Relaxed point defects in NiAl9Sc2Zr2Nb4Mg2 (R-3m)

Each is one defect in a periodic cell, named by the atoms that it adds and removes. Nearby atoms may have rearranged, and its site needn't be the most stable one. Unless it was free, the lattice is the bulk crystal's, which may come from another functional.

One Sc vacancy (Al36Mg8Nb16Ni4Sc7Zr8), relaxed in r2SCAN:
79
Lattice="10.5427 0 0 -5.2713 9.1302 0 21.0854 -12.1737 14.4573" pbc="T T T"
Ni 10.543 0 0.01
Ni -2.521 4.632 0.001
Ni 2.521 4.632 0.001
Ni 0 8.997 0.001
Sc 0 3.051 0.593
Sc -2.629 7.605 0.593
Sc 2.629 7.605 0.593
Al 10.543 -1.546 2.034
Al 3.956 0.77 2.024
Al 6.587 0.77 2.024
Al 9.203 0.773 2.034
Al 11.882 0.773 2.034
Al 2.645 3.041 2.024
Al 7.898 3.041 2.024
Al 3.96 5.319 2.024
Al 6.583 5.319 2.024
Al 5.271 -1.536 2.08
Al 1.305 5.333 2.08
Al 9.238 5.333 2.08
Nb 5.271 3.043 3.312
Nb 7.909 -1.521 3.417
Nb 13.177 -1.521 3.417
Nb 10.543 3.041 3.417
Zr 10.543 -3.055 4.645
Mg 5.271 0.009 4.619
Mg 10.543 0 4.627
Zr 7.897 1.528 4.645
Zr 13.188 1.528 4.645
Mg 2.643 4.561 4.619
Mg 7.899 4.561 4.619
Zr 15.814 -3.043 4.679
Nb 7.911 -1.519 5.846
Nb 13.174 -1.519 5.846
Nb 5.271 3.043 5.808
Nb 10.543 3.038 5.846
Al 9.227 -3.808 7.222
Al 11.858 -3.808 7.222
Al 14.496 -3.804 7.236
Al 17.132 -3.804 7.236
Al 10.543 -1.522 7.223
Al 15.814 -1.521 7.236
Al 6.588 0.765 7.222
Al 9.224 0.761 7.223
Al 11.861 0.761 7.223
Al 14.498 0.765 7.222
Al 7.903 3.043 7.222
Al 13.182 3.043 7.222
Nb 15.814 -6.088 8.613
Nb 21.085 -6.087 8.596
Nb 13.177 -1.521 8.613
Nb 18.451 -1.521 8.613
Mg 18.449 -7.609 9.828
Mg 23.722 -7.609 9.828
Zr 13.175 -4.567 9.797
Zr 18.453 -4.567 9.797
Mg 15.814 -3.043 9.841
Mg 21.085 -3.043 9.828
Zr 10.543 0 9.788
Zr 15.814 0.004 9.797
Nb 15.814 -6.095 11.062
Nb 21.085 -6.087 11.062
Nb 13.171 -1.517 11.062
Nb 18.457 -1.517 11.062
Al 17.123 -8.374 12.429
Al 19.777 -8.383 12.417
Al 22.394 -8.383 12.417
Al 25.048 -8.374 12.429
Al 18.443 -6.072 12.417
Al 23.728 -6.072 12.417
Al 14.487 -3.809 12.434
Al 17.141 -3.809 12.434
Al 19.752 -3.805 12.417
Al 22.419 -3.805 12.417
Al 15.814 -1.511 12.434
Al 21.085 -1.512 12.429
Sc 23.781 -10.618 13.906
Sc 28.933 -10.618 13.906
Sc 26.357 -6.156 13.906
Sc 21.085 -6.087 13.892

One Mg vacancy (Al36Mg7Nb16Ni4Sc8Zr8), relaxed in r2SCAN:
79
Lattice="10.5427 0 0 -5.2713 9.1302 0 21.0854 -12.1737 14.4573" pbc="T T T"
Ni 5.271 0.002 0.003
Ni 10.543 0 0.003
Ni 2.637 4.564 0.003
Ni 7.905 4.564 0.003
Sc 0 3.033 0.592
Sc 5.271 3.043 0.599
Sc -2.645 7.614 0.592
Sc 2.645 7.614 0.592
Al 5.271 -1.532 2.047
Al 1.309 5.331 2.047
Al 9.234 5.331 2.047
Al 10.543 -1.515 2.077
Al 3.939 0.768 2.058
Al 6.603 0.768 2.058
Al 9.231 0.758 2.077
Al 11.855 0.758 2.077
Al 2.635 3.027 2.058
Al 7.908 3.027 2.058
Al 3.967 5.335 2.058
Al 6.576 5.335 2.058
Nb 7.873 -1.541 3.415
Nb 13.212 -1.541 3.415
Nb 5.271 3.043 3.418
Nb 10.543 3.082 3.415
Mg 5.271 0.026 4.628
Mg 2.658 4.552 4.628
Mg 7.884 4.552 4.628
Zr 15.814 -3.043 4.66
Zr 10.543 -2.929 4.669
Zr 8.006 1.465 4.669
Zr 13.079 1.465 4.669
Nb 7.874 -1.541 5.837
Nb 13.212 -1.541 5.837
Nb 5.271 3.043 5.838
Nb 10.543 3.082 5.837
Al 9.227 -3.802 7.214
Al 11.859 -3.802 7.214
Al 14.494 -3.805 7.218
Al 17.134 -3.805 7.218
Al 10.543 -1.507 7.216
Al 15.814 -1.52 7.218
Al 6.592 0.761 7.214
Al 9.238 0.753 7.216
Al 11.848 0.753 7.216
Al 14.493 0.761 7.214
Al 7.908 3.041 7.214
Al 13.177 3.041 7.214
Nb 15.814 -6.092 8.606
Nb 21.085 -6.087 8.606
Nb 13.174 -1.519 8.606
Nb 18.454 -1.519 8.606
Mg 18.448 -7.609 9.82
Mg 23.722 -7.609 9.82
Zr 13.18 -4.564 9.783
Zr 18.448 -4.564 9.783
Mg 15.814 -3.043 9.824
Mg 21.085 -3.042 9.82
Zr 10.543 0 9.795
Zr 15.814 -0.002 9.783
Nb 15.814 -6.087 11.049
Nb 21.085 -6.087 11.048
Nb 13.178 -1.522 11.049
Nb 18.45 -1.522 11.049
Al 17.121 -8.376 12.416
Al 19.778 -8.377 12.413
Al 22.393 -8.377 12.413
Al 25.05 -8.376 12.416
Al 18.449 -6.074 12.413
Al 23.722 -6.074 12.413
Al 14.486 -3.81 12.412
Al 17.142 -3.81 12.412
Al 19.756 -3.81 12.413
Al 22.415 -3.81 12.413
Al 15.814 -1.51 12.412
Al 21.085 -1.509 12.416
Sc 23.722 -10.652 13.883
Sc 28.992 -10.652 13.883
Sc 21.085 -6.087 13.875
Sc 26.357 -6.088 13.883

One Zr vacancy (Al36Mg8Nb16Ni4Sc8Zr7), relaxed in r2SCAN:
79
Lattice="10.5427 0 0 -5.2713 9.1302 0 21.0854 -12.1737 14.4573" pbc="T T T"
Ni 2.607 4.582 0
Sc 5.265 3.047 0.556
Sc -0.003 3.057 0.565
Sc -2.631 7.606 0.568
Sc 2.622 7.604 0.565
Al 5.263 -1.533 2.044
Al 10.536 -1.528 2.032
Al 3.937 0.772 2.042
Al 6.593 0.769 2.033
Al 9.208 0.771 2.025
Al 11.863 0.77 2.032
Al 2.63 3.036 2.035
Al 7.901 3.036 2.033
Al 1.299 5.337 2.044
Al 3.957 5.334 2.035
Al 6.572 5.335 2.042
Al 9.23 5.338 2.044
Nb 7.9 -1.521 3.409
Nb 13.158 -1.51 3.403
Nb 5.279 3.039 3.4
Nb 10.539 3.05 3.409
Mg 5.254 0.004 4.63
Mg 10.524 0.011 4.608
Mg 2.625 4.571 4.627
Mg 7.895 4.578 4.63
Zr 10.525 -3.032 4.665
Zr 15.807 -3.04 4.655
Zr 7.89 1.531 4.657
Zr 13.16 1.532 4.665
Nb 7.854 -1.562 5.854
Nb 13.108 -1.481 5.86
Nb 5.275 3.041 5.858
Nb 10.551 3.109 5.854
Al 18.457 -6.088 7.232
Al 11.848 -3.793 7.234
Al 14.474 -3.786 7.23
Al 17.126 -3.801 7.227
Al 19.773 -3.81 7.232
Al 10.439 -1.457 7.213
Al 15.787 -1.512 7.23
Al 6.688 0.718 7.217
Al 11.753 0.819 7.213
Al 14.48 0.766 7.234
Al 7.994 2.98 7.217
Nb 21.124 -6.109 8.611
Nb 15.848 -6.041 8.596
Nb 18.427 -1.574 8.596
Nb 13.15 -1.505 8.599
Mg 23.823 -7.667 9.804
Mg 18.402 -7.638 9.814
Zr 13.172 -4.589 9.762
Zr 18.446 -4.563 9.78
Mg 15.808 -3.04 9.817
Mg 21.087 -2.987 9.814
Al 10.562 -0.011 9.781
Zr 15.832 0.018 9.762
Nb 15.82 -6.082 11.03
Nb 21.091 -6.09 11.024
Nb 13.16 -1.511 11.039
Nb 18.448 -1.529 11.03
Al 17.126 -8.365 12.425
Al 19.776 -8.373 12.38
Al 22.401 -8.373 12.377
Al 25.037 -8.368 12.446
Al 18.451 -6.074 12.389
Al 23.723 -6.083 12.377
Al 14.485 -3.81 12.385
Al 17.137 -3.807 12.39
Al 19.757 -3.811 12.389
Al 22.411 -3.809 12.38
Al 15.813 -1.509 12.385
Al 21.079 -1.519 12.425
Sc 28.992 -10.652 13.848
Sc 23.712 -10.656 13.854
Sc 21.082 -6.085 13.855
Sc 26.355 -6.077 13.854
Ni 15.809 -3.041 14.439
Ni 18.466 -7.59 14.451
Ni 21.078 -3.067 14.451

One Nb vacancy (Al36Mg8Nb15Ni4Sc8Zr8, net moment 1.2 μB), relaxed in r2SCAN:
79
Lattice="10.5427 0 0 -5.2713 9.1302 0 21.0854 -12.1737 14.4573" pbc="T T T"
Ni 10.543 0 0.006
Ni -2.625 4.571 0.007
Ni 2.625 4.571 0.007
Ni 0 9.118 0.007
Sc 5.271 3.043 0.627
Sc 0 3.05 0.587
Sc -2.63 7.605 0.587
Sc 2.63 7.605 0.587
Al 5.271 -1.534 2.045
Al 1.307 5.332 2.045
Al 9.236 5.332 2.045
Al 10.543 -1.539 2.056
Al 3.953 0.774 2.075
Al 6.59 0.774 2.075
Al 9.21 0.77 2.056
Al 11.876 0.77 2.056
Al 2.647 3.036 2.075
Al 7.896 3.036 2.075
Al 3.966 5.32 2.075
Al 6.577 5.32 2.075
Nb 7.919 -1.515 3.41
Nb 13.167 -1.515 3.41
Nb 5.271 3.043 3.41
Nb 10.543 3.03 3.41
Mg 5.271 -0.028 4.63
Mg 10.543 0 4.64
Mg 2.611 4.579 4.63
Mg 7.931 4.579 4.63
Zr 10.543 -3.038 4.682
Zr 15.814 -3.043 4.67
Zr 7.912 1.519 4.682
Zr 13.174 1.519 4.682
Nb 7.91 -1.52 5.858
Nb 13.175 -1.52 5.858
Nb 10.543 3.04 5.858
Al 14.499 -3.803 7.229
Al 17.129 -3.803 7.229
Al 10.543 -1.52 7.24
Al 15.814 -1.524 7.229
Al 9.226 0.76 7.24
Al 11.859 0.76 7.24
Al 13.195 -6.086 7.252
Al 18.433 -6.086 7.252
Al 11.869 -3.79 7.252
Al 19.759 -3.79 7.252
Al 14.489 0.746 7.252
Al 17.14 0.746 7.252
Nb 21.085 -6.087 8.476
Nb 15.814 -6.087 8.627
Nb 13.178 -1.521 8.627
Nb 18.45 -1.521 8.627
Mg 18.455 -7.606 9.832
Mg 23.716 -7.606 9.832
Zr 13.173 -4.568 9.776
Zr 18.455 -4.568 9.776
Mg 15.814 -3.043 9.834
Mg 21.085 -3.049 9.832
Zr 10.543 0 9.798
Zr 15.814 0.007 9.776
Nb 21.085 -6.087 10.983
Nb 15.814 -6.086 11.062
Nb 13.179 -1.522 11.062
Nb 18.449 -1.522 11.062
Al 17.122 -8.375 12.428
Al 19.777 -8.374 12.403
Al 22.394 -8.374 12.403
Al 25.049 -8.375 12.428
Al 18.45 -6.076 12.403
Al 23.721 -6.076 12.403
Al 14.485 -3.811 12.418
Al 17.143 -3.811 12.418
Al 19.758 -3.81 12.403
Al 22.412 -3.81 12.403
Al 15.814 -1.509 12.418
Al 21.085 -1.51 12.428
Sc 21.085 -6.087 13.844
Sc 23.72 -10.653 13.89
Sc 28.994 -10.653 13.89
Sc 26.357 -6.085 13.89

One Ni vacancy (Al36Mg8Nb16Ni3Sc8Zr8), relaxed in r2SCAN:
79
Lattice="10.5427 0 0 -5.2713 9.1302 0 21.0854 -12.1737 14.4573" pbc="T T T"
Ni 5.271 0 0
Ni -2.636 4.565 0
Ni 2.636 4.565 0
Sc 5.271 3.043 0.605
Sc 0 3.081 0.584
Sc -2.603 7.59 0.584
Sc 2.603 7.59 0.584
Al 5.271 -1.534 2.041
Al 3.938 0.763 2.045
Al 6.604 0.763 2.045
Al 2.63 3.029 2.045
Al 7.913 3.029 2.045
Al 1.307 5.332 2.041
Al 3.963 5.338 2.045
Al 6.58 5.338 2.045
Al 9.235 5.332 2.041
Al 10.543 -1.537 2.081
Al 9.212 0.768 2.081
Al 11.874 0.768 2.081
Nb 7.916 -1.517 3.399
Nb 13.17 -1.517 3.399
Nb 5.271 3.043 3.413
Nb 10.543 3.033 3.399
Mg 5.271 -0.002 4.632
Mg 10.543 0 4.64
Mg 2.634 4.566 4.632
Mg 7.909 4.566 4.632
Zr 10.543 -3.044 4.678
Zr 15.814 -3.043 4.666
Zr 7.907 1.522 4.678
Zr 13.179 1.522 4.678
Nb 7.905 -1.523 5.843
Nb 13.18 -1.523 5.843
Nb 5.271 3.043 5.841
Nb 10.543 3.045 5.843
Al 13.177 -6.087 7.229
Al 18.451 -6.087 7.229
Al 9.225 -3.805 7.229
Al 11.86 -3.805 7.229
Al 14.495 -3.805 7.224
Al 17.133 -3.805 7.224
Al 10.543 -1.523 7.233
Al 15.814 -1.52 7.224
Al 6.589 0.762 7.229
Al 9.224 0.762 7.233
Al 11.862 0.762 7.233
Al 14.497 0.762 7.229
Nb 15.814 -6.089 8.614
Nb 21.085 -6.087 8.617
Nb 13.177 -1.521 8.614
Nb 18.451 -1.521 8.614
Mg 18.448 -7.609 9.825
Mg 23.723 -7.609 9.825
Zr 13.178 -4.565 9.779
Zr 18.45 -4.565 9.779
Mg 15.814 -3.043 9.817
Mg 21.085 -3.042 9.825
Zr 10.543 0 9.792
Zr 15.814 0 9.779
Nb 21.085 -6.087 11.045
Nb 15.814 -6.077 11.059
Nb 13.187 -1.527 11.059
Nb 18.441 -1.527 11.059
Al 17.121 -8.375 12.416
Al 19.777 -8.381 12.412
Al 22.394 -8.381 12.412
Al 25.049 -8.375 12.416
Al 18.444 -6.073 12.412
Al 23.727 -6.073 12.412
Al 14.483 -3.812 12.377
Al 17.145 -3.812 12.377
Al 19.752 -3.806 12.412
Al 22.418 -3.806 12.412
Al 15.814 -1.507 12.377
Al 21.085 -1.51 12.416
Sc 23.754 -10.633 13.873
Sc 28.96 -10.633 13.873
Sc 21.085 -6.087 13.852
Sc 26.357 -6.125 13.873

One Al vacancy (Al35Mg8Nb16Ni4Sc8Zr8), relaxed in r2SCAN:
79
Lattice="10.5427 0 0 -5.2713 9.1302 0 21.0854 -12.1737 14.4573" pbc="T T T"
Ni 0.005 0 0
Ni 5.267 0 0
Ni 2.636 4.562 0.002
Sc 0.004 3.045 0.581
Sc 5.267 3.045 0.581
Sc -2.636 7.611 0.583
Sc 2.636 7.605 0.583
Al 3.942 0.767 2.048
Al 6.599 0.769 2.045
Al 9.215 0.769 2.045
Al 11.872 0.767 2.048
Al 2.636 3.033 2.048
Al 7.907 3.032 2.039
Al 5.272 -1.536 2.056
Al 10.542 -1.536 2.056
Al 1.307 5.332 2.051
Al 3.965 5.332 2.051
Al 6.58 5.33 2.051
Al 9.234 5.33 2.051
Nb 7.907 -1.501 3.412
Nb 13.178 -1.527 3.407
Nb 5.264 3.044 3.418
Nb 10.55 3.044 3.418
Mg 5.267 -0.008 4.635
Mg 10.547 -0.008 4.635
Mg 7.907 4.549 4.622
Mg 2.636 4.566 4.633
Zr 10.552 -3.059 4.685
Zr 15.804 -3.059 4.685
Zr 7.907 1.509 4.655
Zr 13.178 1.525 4.671
Nb 13.178 -1.571 5.853
Nb 7.907 -1.502 5.855
Nb 5.206 3.025 5.853
Nb 10.608 3.025 5.853
Al 18.45 -6.087 7.229
Al 11.873 -3.924 7.236
Al 14.484 -3.924 7.236
Al 9.219 -3.785 7.229
Al 17.137 -3.785 7.229
Al 10.543 -1.522 7.229
Al 15.814 -1.522 7.229
Al 11.866 0.742 7.229
Al 14.491 0.742 7.229
Al 6.601 0.881 7.222
Al 9.213 0.881 7.222
Nb 15.879 -6.069 8.604
Nb 21.02 -6.069 8.604
Nb 13.178 -1.541 8.602
Nb 18.45 -1.473 8.605
Mg 18.45 -7.61 9.824
Mg 23.721 -7.592 9.835
Zr 13.178 -4.552 9.803
Zr 18.45 -4.568 9.787
Mg 15.818 -3.036 9.822
Mg 21.081 -3.036 9.822
Zr 10.533 0.016 9.772
Zr 15.824 0.016 9.772
Nb 15.821 -6.087 11.039
Nb 21.078 -6.087 11.039
Nb 13.178 -1.542 11.046
Nb 18.45 -1.517 11.05
Al 17.121 -8.376 12.406
Al 19.779 -8.376 12.406
Al 22.394 -8.373 12.406
Al 25.048 -8.373 12.406
Al 18.45 -6.076 12.41
Al 23.721 -6.075 12.418
Al 14.486 -3.812 12.412
Al 17.144 -3.81 12.409
Al 19.756 -3.81 12.409
Al 22.413 -3.812 12.412
Al 15.814 -1.508 12.401
Al 21.086 -1.508 12.401
Sc 23.721 -10.654 13.874
Sc 28.992 -10.649 13.875
Sc 21.081 -6.088 13.876
Sc 26.361 -6.088 13.876
Ni 18.45 -7.606 14.455
